Relaxed surfaces of CaIrO3 (Cmcm)

Miller indices refer to the conventional cell with roughly a = 3.1 Å, b = 9.9 Å, c = 7.3 Å. A slab's termination, or an adsorbate's site, needn't be the most stable one. Unless it was free, the lattice is the bulk crystal's, which may come from another functional.

A (130) slab with O added as an adsorbate (Ca16Ir16O49, net moment 1.1 μB), relaxed in RPBE with the first 40 atoms held:
81
Lattice="6.9589 0 0 0 14.8173 0 0 0 23.1294" pbc="T T F"
O 4.3 1.852 6.245
O 4.3 9.261 6.245
Ca 1.905 1.852 6.359
Ca 1.905 9.261 6.359
O 6.705 0.311 6.479
O 6.705 3.394 6.479
O 6.705 7.719 6.479
O 6.705 10.802 6.479
Ir 4.846 0.054 6.894
Ir 4.846 3.65 6.894
Ir 4.846 7.463 6.894
Ir 4.846 11.059 6.894
O 2.757 3.991 7.115
O 2.757 7.122 7.115
O 2.757 11.399 7.115
O 2.757 14.531 7.115
Ca 0.83 5.556 7.152
Ca 0.83 12.965 7.152
O 5.371 5.556 7.383
O 5.371 12.965 7.383
O 1.915 1.852 8.625
Ca 6.549 1.852 8.629
O 1.915 9.261 8.625
Ca 6.549 9.261 8.629
O 4.455 0.338 8.858
O 4.455 3.367 8.858
O 4.455 7.746 8.858
O 4.455 10.775 8.858
Ir 2.47 3.717 9.146
Ir 2.47 7.396 9.146
Ir 2.47 11.126 9.146
Ir 2.47 14.804 9.146
O 0.463 4.054 9.448
O 0.463 7.059 9.448
O 0.463 11.462 9.448
O 0.463 14.468 9.448
O 3.049 5.556 9.66
Ca 5.482 5.556 9.659
O 3.049 12.965 9.66
Ca 5.482 12.965 9.659
O 6.578 1.85 10.979
Ca 4.184 1.88 11.038
Ca 4.159 9.255 10.97
O 6.594 9.252 10.968
O 2.222 0.344 11.186
O 2.214 3.341 11.162
O 2.228 7.755 11.18
O 2.226 10.761 11.183
Ir 0.218 0.001 11.486
Ir 0.211 3.696 11.492
Ir 0.224 7.416 11.478
Ir 0.216 11.083 11.483
O 5.199 7.058 11.776
O 5.188 11.43 11.787
O 5.187 14.464 11.778
O 5.184 4.023 11.912
Ca 3.125 5.542 11.993
O 0.795 5.557 12.007
O 0.771 12.947 12.022
Ca 3.096 12.954 12.004
O 4.28 9.202 13.236
O 4.283 1.763 13.348
O 6.892 0.241 13.522
Ca 1.88 1.726 13.468
O 0.086 3.396 13.466
O 6.903 7.693 13.505
Ca 1.88 9.223 13.495
O 6.898 10.785 13.504
Ir 4.828 7.302 13.739
Ir 4.808 11.106 13.748
Ir 4.837 14.68 13.751
O 3.099 3.999 13.853
Ir 4.939 3.612 13.97
O 2.935 14.396 14.095
O 2.965 7.068 14.17
O 2.959 11.319 14.199
Ca 0.785 5.608 14.277
Ca 0.812 12.918 14.284
O 5.337 12.89 14.395
O 5.415 5.574 14.466
O 5.445 3.082 15.566

A (130) slab with O2H added as an adsorbate (Ca16HIr16O50, net moment 1.8 μB), relaxed in RPBE with the first 40 atoms held:
83
Lattice="6.9589 0 0 0 14.8173 0 0 0 23.1294" pbc="T T F"
O 4.3 1.852 6.245
O 4.3 9.261 6.245
Ca 1.905 1.852 6.359
Ca 1.905 9.261 6.359
O 6.705 0.311 6.479
O 6.705 3.394 6.479
O 6.705 7.719 6.479
O 6.705 10.802 6.479
Ir 4.846 0.054 6.894
Ir 4.846 3.65 6.894
Ir 4.846 7.463 6.894
Ir 4.846 11.059 6.894
O 2.757 3.991 7.115
O 2.757 7.122 7.115
O 2.757 11.399 7.115
O 2.757 14.531 7.115
Ca 0.83 5.556 7.152
Ca 0.83 12.965 7.152
O 5.371 5.556 7.383
O 5.371 12.965 7.383
O 1.915 1.852 8.625
Ca 6.549 1.852 8.629
O 1.915 9.261 8.625
Ca 6.549 9.261 8.629
O 4.455 0.338 8.858
O 4.455 3.367 8.858
O 4.455 7.746 8.858
O 4.455 10.775 8.858
Ir 2.47 3.717 9.146
Ir 2.47 7.396 9.146
Ir 2.47 11.126 9.146
Ir 2.47 14.804 9.146
O 0.463 4.054 9.448
O 0.463 7.059 9.448
O 0.463 11.462 9.448
O 0.463 14.468 9.448
O 3.049 5.556 9.66
Ca 5.482 5.556 9.659
O 3.049 12.965 9.66
Ca 5.482 12.965 9.659
Ca 4.178 1.899 10.988
O 6.585 1.859 10.967
Ca 4.165 9.259 10.972
O 6.618 9.264 10.973
O 2.224 0.355 11.173
O 2.202 3.336 11.16
O 2.236 7.749 11.18
O 2.233 10.771 11.188
Ir 0.224 0.019 11.484
Ir 0.204 3.7 11.482
Ir 0.235 7.427 11.488
Ir 0.226 11.1 11.488
O 5.123 4.077 11.782
O 5.224 7.078 11.799
O 5.201 11.452 11.781
O 5.197 14.481 11.777
Ca 3.144 5.501 11.997
O 0.781 5.56 12.019
O 0.776 12.967 12.022
Ca 3.103 12.981 12.009
O 4.289 9.26 13.227
O 4.319 1.825 13.271
O 6.911 0.295 13.512
Ca 1.912 1.859 13.504
O 6.927 3.389 13.503
O 6.914 7.702 13.512
Ca 1.884 9.282 13.523
O 6.909 10.824 13.517
Ir 4.822 11.163 13.746
Ir 4.842 14.748 13.745
Ir 4.908 3.686 13.841
Ir 4.832 7.368 13.755
O 2.965 4.058 13.909
O 2.952 14.48 14.098
O 2.966 11.391 14.177
Ca 0.823 5.547 14.284
O 3.026 7.174 14.298
Ca 0.818 12.98 14.287
O 5.352 12.953 14.386
O 5.393 5.577 14.45
O 5.01 3.191 15.714
H 4.729 5.041 16.078
O 4.633 4.242 16.664

A (130) slab with O2H added as an adsorbate (Ca16HIr16O50, net moment 3.4 μB), relaxed in RPBE with the first 40 atoms held:
83
Lattice="6.9589 0 0 0 14.8173 0 0 0 23.1294" pbc="T T F"
O 4.3 1.852 6.245
O 4.3 9.261 6.245
Ca 1.905 1.852 6.359
Ca 1.905 9.261 6.359
O 6.705 0.311 6.479
O 6.705 3.394 6.479
O 6.705 7.719 6.479
O 6.705 10.802 6.479
Ir 4.846 0.054 6.894
Ir 4.846 3.65 6.894
Ir 4.846 7.463 6.894
Ir 4.846 11.059 6.894
O 2.757 3.991 7.115
O 2.757 7.122 7.115
O 2.757 11.399 7.115
O 2.757 14.531 7.115
Ca 0.83 5.556 7.152
Ca 0.83 12.965 7.152
O 5.371 5.556 7.383
O 5.371 12.965 7.383
O 1.915 1.852 8.625
Ca 6.549 1.852 8.629
O 1.915 9.261 8.625
Ca 6.549 9.261 8.629
O 4.455 0.338 8.858
O 4.455 3.367 8.858
O 4.455 7.746 8.858
O 4.455 10.775 8.858
Ir 2.47 3.717 9.146
Ir 2.47 7.396 9.146
Ir 2.47 11.126 9.146
Ir 2.47 14.804 9.146
O 0.463 4.054 9.448
O 0.463 7.059 9.448
O 0.463 11.462 9.448
O 0.463 14.468 9.448
O 3.049 5.556 9.66
Ca 5.482 5.556 9.659
O 3.049 12.965 9.66
Ca 5.482 12.965 9.659
O 6.573 1.856 10.974
Ca 4.173 9.269 10.991
O 6.607 9.28 10.966
O 2.194 0.361 11.113
Ca 4.116 1.825 11.143
O 2.216 3.374 11.154
O 2.232 7.757 11.174
O 2.237 10.765 11.188
Ir 0.212 0.012 11.474
Ir 0.234 3.684 11.505
Ir 0.232 7.437 11.485
Ir 0.237 11.123 11.497
O 5.217 4.051 11.825
O 5.207 7.095 11.782
O 5.211 11.453 11.779
O 5.185 14.491 11.851
O 0.787 5.563 12.037
Ca 3.102 5.566 12.017
Ca 3.109 12.928 11.975
O 0.781 12.982 12.043
O 4.301 9.318 13.274
O 0.023 0.379 13.391
O 4.241 1.921 13.419
O 6.903 3.444 13.546
O 6.916 7.74 13.508
Ca 1.893 9.314 13.543
O 6.921 10.789 13.478
Ir 4.833 7.408 13.739
O 3.159 14.432 13.749
Ir 4.838 3.826 13.798
Ir 4.891 11.226 13.751
Ir 4.964 0.071 13.939
O 2.96 7.156 14.126
Ca 1.863 1.797 14.194
O 3.057 11.449 14.235
O 2.999 4.093 14.266
Ca 0.802 5.611 14.294
O 5.368 5.634 14.41
O 5.524 12.954 14.395
Ca 0.987 13.264 14.534
O 5.376 0.588 15.564
O 1.431 0.283 15.863
H 0.741 0.498 16.509

A (130) slab with N added as an adsorbate (Ca16Ir16NO48, net moment 1.1 μB), relaxed in RPBE with the first 44 atoms held:
81
Lattice="6.9589 0 0 0 14.8173 0 0 0 23.1294" pbc="T T F"
O 4.3 1.852 6.245
O 4.3 9.261 6.245
Ca 1.905 1.852 6.359
Ca 1.905 9.261 6.359
O 6.705 0.311 6.479
O 6.705 3.394 6.479
O 6.705 7.719 6.479
O 6.705 10.802 6.479
Ir 4.846 0.054 6.894
Ir 4.846 3.65 6.894
Ir 4.846 7.463 6.894
Ir 4.846 11.059 6.894
O 2.757 3.991 7.115
O 2.757 7.122 7.115
O 2.757 11.399 7.115
O 2.757 14.531 7.115
Ca 0.83 5.556 7.152
Ca 0.83 12.965 7.152
O 5.371 5.556 7.383
O 5.371 12.965 7.383
O 1.915 1.852 8.625
Ca 6.549 1.852 8.629
O 1.915 9.261 8.625
Ca 6.549 9.261 8.629
O 4.455 0.338 8.858
O 4.455 3.367 8.858
O 4.455 7.746 8.858
O 4.455 10.775 8.858
Ir 2.47 3.717 9.146
Ir 2.47 7.396 9.146
Ir 2.47 11.126 9.146
Ir 2.47 14.804 9.146
O 0.463 4.054 9.448
O 0.463 7.059 9.448
O 0.463 11.462 9.448
O 0.463 14.468 9.448
O 3.049 5.556 9.66
Ca 5.481 5.556 9.659
O 3.049 12.965 9.66
Ca 5.481 12.965 9.659
Ca 4.154 1.852 10.972
O 6.593 1.852 10.97
Ca 4.154 9.261 10.972
O 6.593 9.261 10.97
O 2.225 0.346 11.184
O 2.226 3.362 11.175
O 2.209 7.78 11.154
O 2.227 10.779 11.191
Ir 0.216 0.021 11.482
Ir 0.225 3.691 11.476
Ir 0.201 7.414 11.493
Ir 0.218 11.105 11.484
O 5.203 4.044 11.776
O 5.191 11.464 11.769
O 5.186 14.498 11.778
O 5.185 7.066 11.886
O 0.801 5.555 11.995
Ca 3.149 5.626 11.989
O 0.768 12.973 12.022
Ca 3.094 12.984 12.002
O 4.257 1.894 13.239
O 4.272 9.323 13.278
Ca 1.875 9.32 13.45
O 6.893 0.314 13.509
Ca 1.865 1.859 13.495
O 6.893 3.416 13.496
O 0.093 7.708 13.487
O 6.879 10.859 13.515
Ir 4.81 3.796 13.731
Ir 4.815 11.23 13.743
Ir 4.805 14.806 13.738
O 3.058 7.107 13.876
Ir 4.927 7.529 14.032
O 2.978 4.007 14.223
O 2.955 11.467 14.164
O 2.941 14.565 14.158
Ca 0.796 5.512 14.257
Ca 0.778 12.996 14.281
O 5.403 5.538 14.434
O 5.323 13.022 14.393
N 5.372 8.069 15.551

A (130) slab with N added as an adsorbate (Ca16Ir16NO48, net moment 0.9 μB), relaxed in RPBE with the first 44 atoms held:
81
Lattice="6.9589 0 0 0 14.8173 0 0 0 23.1294" pbc="T T F"
O 4.3 1.852 6.245
O 4.3 9.261 6.245
Ca 1.905 1.852 6.359
Ca 1.905 9.261 6.359
O 6.705 0.311 6.479
O 6.705 3.394 6.479
O 6.705 7.719 6.479
O 6.705 10.802 6.479
Ir 4.846 0.054 6.894
Ir 4.846 3.65 6.894
Ir 4.846 7.463 6.894
Ir 4.846 11.059 6.894
O 2.757 3.991 7.115
O 2.757 7.122 7.115
O 2.757 11.399 7.115
O 2.757 14.531 7.115
Ca 0.83 5.556 7.152
Ca 0.83 12.965 7.152
O 5.371 5.556 7.383
O 5.371 12.965 7.383
O 1.915 1.852 8.625
Ca 6.549 1.852 8.629
O 1.915 9.261 8.625
Ca 6.549 9.261 8.629
O 4.455 0.338 8.858
O 4.455 3.367 8.858
O 4.455 7.746 8.858
O 4.455 10.775 8.858
Ir 2.47 3.717 9.146
Ir 2.47 7.396 9.146
Ir 2.47 11.126 9.146
Ir 2.47 14.804 9.146
O 0.463 4.054 9.448
O 0.463 7.059 9.448
O 0.463 11.462 9.448
O 0.463 14.468 9.448
O 3.049 5.556 9.66
Ca 5.481 5.556 9.659
O 3.049 12.965 9.66
Ca 5.481 12.965 9.659
Ca 4.154 1.852 10.972
O 6.593 1.852 10.97
Ca 4.154 9.261 10.972
O 6.593 9.261 10.97
O 2.221 0.349 11.173
O 2.221 3.357 11.187
O 2.205 7.734 11.199
O 2.25 10.77 11.157
Ir 0.216 0.009 11.463
Ir 0.207 3.677 11.483
Ir 0.183 7.397 11.476
Ir 0.281 11.08 11.529
O 5.186 14.472 11.744
O 5.174 4.012 11.78
O 5.146 7.062 11.754
O 0.751 5.535 12.021
Ca 3.08 5.522 11.991
O 5.194 11.416 12.012
O 0.8 12.972 11.993
Ca 3.115 12.968 11.986
O 4.194 9.189 13.248
O 4.209 1.783 13.254
Ca 1.832 8.969 13.388
O 6.859 0.298 13.483
Ca 1.842 1.795 13.466
O 6.87 3.365 13.507
O 6.818 7.636 13.507
O 0.553 10.844 13.51
Ir 4.774 3.691 13.74
Ir 4.768 7.271 13.74
Ir 4.802 14.702 13.694
Ir 4.72 11.051 13.917
O 2.921 14.335 14.079
O 2.93 3.908 14.196
O 2.916 6.966 14.17
Ca 0.742 5.47 14.28
Ca 0.669 13.024 14.258
O 5.309 5.479 14.394
O 5.352 12.947 14.394
N 3.95 10.897 15.471
O 3.326 10.888 16.481

A (130) slab with CO added as an adsorbate (CCa16Ir16O49, net moment 2.6 μB), relaxed in RPBE with the first 40 atoms held:
82
Lattice="6.9589 0 0 0 14.8173 0 0 0 23.1294" pbc="T T F"
O 4.3 1.852 6.245
O 4.3 9.261 6.245
Ca 1.905 1.852 6.359
Ca 1.905 9.261 6.359
O 6.705 0.311 6.479
O 6.705 3.394 6.479
O 6.705 7.719 6.479
O 6.705 10.802 6.479
Ir 4.846 0.054 6.894
Ir 4.846 3.65 6.894
Ir 4.846 7.463 6.894
Ir 4.846 11.059 6.894
O 2.757 3.991 7.115
O 2.757 7.122 7.115
O 2.757 11.399 7.115
O 2.757 14.531 7.115
Ca 0.83 5.556 7.152
Ca 0.83 12.965 7.152
O 5.371 5.556 7.383
O 5.371 12.965 7.383
O 1.915 1.852 8.625
Ca 6.549 1.852 8.629
O 1.915 9.261 8.625
Ca 6.549 9.261 8.629
O 4.455 0.338 8.858
O 4.455 3.367 8.858
O 4.455 7.746 8.858
O 4.455 10.775 8.858
Ir 2.47 3.717 9.146
Ir 2.47 7.396 9.146
Ir 2.47 11.126 9.146
Ir 2.47 14.804 9.146
O 0.463 4.054 9.448
O 0.463 7.059 9.448
O 0.463 11.462 9.448
O 0.463 14.468 9.448
O 3.049 5.556 9.66
Ca 5.482 5.556 9.659
O 3.049 12.965 9.66
Ca 5.482 12.965 9.659
Ca 4.19 1.911 10.986
O 6.592 1.867 10.971
Ca 4.169 9.258 10.989
O 6.607 9.261 10.97
O 2.227 0.346 11.18
O 2.194 3.322 11.156
O 2.239 7.762 11.171
O 2.236 10.766 11.181
Ir 0.224 0.023 11.489
Ir 0.197 3.708 11.492
Ir 0.246 7.425 11.478
Ir 0.231 11.099 11.484
O 5.114 4.087 11.812
O 5.221 7.099 11.775
O 5.202 11.438 11.769
O 5.208 14.469 11.783
Ca 3.156 5.467 12.022
O 0.778 5.558 11.993
O 0.784 12.971 12.024
Ca 3.101 12.962 12.002
O 4.346 1.822 13.249
O 4.3 9.243 13.285
O 6.893 0.278 13.514
Ca 1.926 1.922 13.475
O 0.014 3.396 13.51
O 6.953 7.722 13.492
Ca 1.895 9.254 13.509
O 6.908 10.819 13.51
Ir 4.884 7.327 13.729
Ir 4.831 11.154 13.729
Ir 4.816 14.75 13.753
Ir 4.938 3.668 13.927
O 2.892 4.047 13.93
O 3.012 7.087 14.136
O 2.955 11.416 14.115
O 2.984 14.535 14.22
Ca 0.967 5.523 14.275
Ca 0.784 12.972 14.28
O 5.483 5.615 14.426
O 5.34 12.941 14.381
C 4.952 3.242 15.701
O 4.983 2.974 16.839
